Relaxed structures from a DFT study of one Ni atom on free-standing pristine monolayer 1H-TaS2

They can include metastable forms and reference structures, such as a clean host or a free molecule. Learned potentials proposed many of the starting structures, and made any amorphous part.

A slab (NiS32Ta16, net moment 2 μB), relaxed in rev-vdW-DF2:
49
Lattice="13.3021 0 0 -6.6511 11.52 0 0 0 17" pbc="T T F"
S 1.668 0.963 6.439
S 8.306 0.963 6.442
S 4.987 6.711 6.441
S 4.987 0.974 6.482
S 11.636 1 6.476
S -0.008 3.847 6.489
S 3.335 3.837 6.471
S 6.637 3.835 6.475
S 9.977 3.844 6.487
S -1.666 6.718 6.495
S 1.652 6.72 6.497
S 8.318 6.719 6.497
S -3.326 9.599 6.488
S -0.002 9.601 6.487
S 3.289 9.585 6.47
S 6.686 9.582 6.469
Ta 4.991 10.554 7.927
Ta 0.052 1.901 8.036
Ta 3.302 1.917 8.039
Ta 6.677 1.912 8.041
Ta 9.926 1.901 8.041
Ta 1.688 4.774 8.043
Ta 4.985 4.815 8.039
Ta 8.286 4.773 8.046
Ta 3.371 7.658 8.035
Ta 6.602 7.658 8.038
Ta -4.987 10.615 8.039
Ta -1.663 10.587 8.045
Ta 1.66 10.611 8.042
Ta -1.671 4.791 8.054
Ta -3.327 7.693 8.054
Ta -0.006 7.698 8.053
S 1.668 0.965 9.637
S 4.985 0.98 9.601
S 8.305 0.964 9.641
S 11.64 0.991 9.585
S 0.004 3.84 9.602
S 3.338 3.835 9.61
S 6.632 3.834 9.609
S 9.965 3.837 9.607
S -1.666 6.718 9.618
S 1.665 6.714 9.592
S 4.985 6.71 9.633
S 8.305 6.712 9.596
S -3.326 9.615 9.605
S -0.003 9.615 9.607
S 3.297 9.585 9.592
S 6.679 9.585 9.592
Ni 4.987 10.562 10.561

A slab (NiS32Ta16, net moment 1 μB), relaxed in rev-vdW-DF2:
49
Lattice="13.3021 0 0 -6.6511 11.52 0 0 0 17" pbc="T T F"
S 5.01 0.945 5.971
S 11.614 0.942 5.971
S 8.31 0.961 6.025
S 0.002 3.87 5.971
S 3.322 3.871 5.971
S 6.662 3.851 5.969
S 9.955 3.852 5.974
S -1.664 6.723 6.024
S 1.659 6.719 5.983
S 4.981 6.724 6.019
S 8.309 6.704 5.969
S -3.302 9.588 5.971
S -0.004 9.603 5.984
S 3.324 9.604 5.983
S 6.622 9.588 5.972
S 1.662 0.96 6.083
Ta -0.099 1.976 7.525
Ta 3.42 1.976 7.523
Ta 1.664 4.803 7.549
Ta -4.99 10.449 7.524
Ta -1.664 10.561 7.549
Ta 6.624 1.967 7.556
Ta 10.004 1.965 7.555
Ta -1.689 4.753 7.555
Ta 5.016 4.763 7.554
Ta 8.305 4.804 7.556
Ta -3.381 7.679 7.554
Ta 0.024 7.696 7.556
Ta 3.3 7.696 7.556
Ta 6.697 7.675 7.554
Ta 1.662 10.531 7.557
Ta 4.986 10.557 7.55
S 1.663 0.961 8.991
S 11.632 0.948 9.124
S 4.991 0.95 9.124
S 8.311 0.963 9.089
S 0.006 3.853 9.123
S 3.318 3.852 9.122
S 6.66 3.85 9.144
S 9.957 3.851 9.139
S -1.667 6.721 9.088
S 1.66 6.711 9.127
S 4.983 6.723 9.092
S 8.309 6.706 9.143
S -3.315 9.6 9.123
S -0.011 9.607 9.128
S 3.331 9.607 9.129
S 6.636 9.6 9.123
Ni 1.684 0.953 11.032

A slab (NiS32Ta16, net moment 2 μB), relaxed in rev-vdW-DF2:
49
Lattice="13.3021 0 0 -6.6511 11.52 0 0 0 17" pbc="T T F"
S 4.971 0.95 6.818
S 8.32 0.943 6.822
S -0.002 3.827 6.833
S 3.307 3.836 6.809
S 6.642 3.846 6.761
S 9.994 3.844 6.822
S -1.666 6.727 6.838
S 1.665 6.718 6.828
S 4.983 6.738 6.809
S 8.314 6.74 6.818
S -3.338 9.607 6.834
S -0.008 9.599 6.838
S 3.336 9.608 6.833
S 1.633 0.938 6.927
S 11.676 0.939 6.939
S 6.655 9.637 6.927
Ta 6.647 1.956 8.346
Ta 4.996 4.795 8.346
Ta 8.281 4.785 8.346
Ta 3.333 1.944 8.384
Ta 9.957 1.932 8.385
Ta -1.63 4.799 8.398
Ta 1.648 4.798 8.398
Ta -3.325 7.699 8.398
Ta 0.019 7.669 8.396
Ta 3.32 7.694 8.398
Ta 6.635 7.661 8.384
Ta -1.679 10.549 8.398
Ta 1.68 10.532 8.397
Ta 0.018 1.998 8.476
Ta -4.92 10.52 8.481
Ta 4.93 10.505 8.476
S 5.017 0.974 9.926
S 8.269 0.966 9.924
S 6.643 3.845 9.929
S 3.35 3.866 9.937
S 9.949 3.876 9.924
S 4.977 6.686 9.937
S 8.316 6.688 9.926
S 0.003 3.882 10.014
S -1.667 6.725 9.953
S 1.669 6.716 9.963
S -3.289 9.579 10.016
S -0.006 9.601 9.953
S 3.291 9.576 10.014
S 1.822 1.038 10.101
S 11.461 1.062 10.097
S 6.663 9.422 10.101
Ni 13.276 0.015 10.239
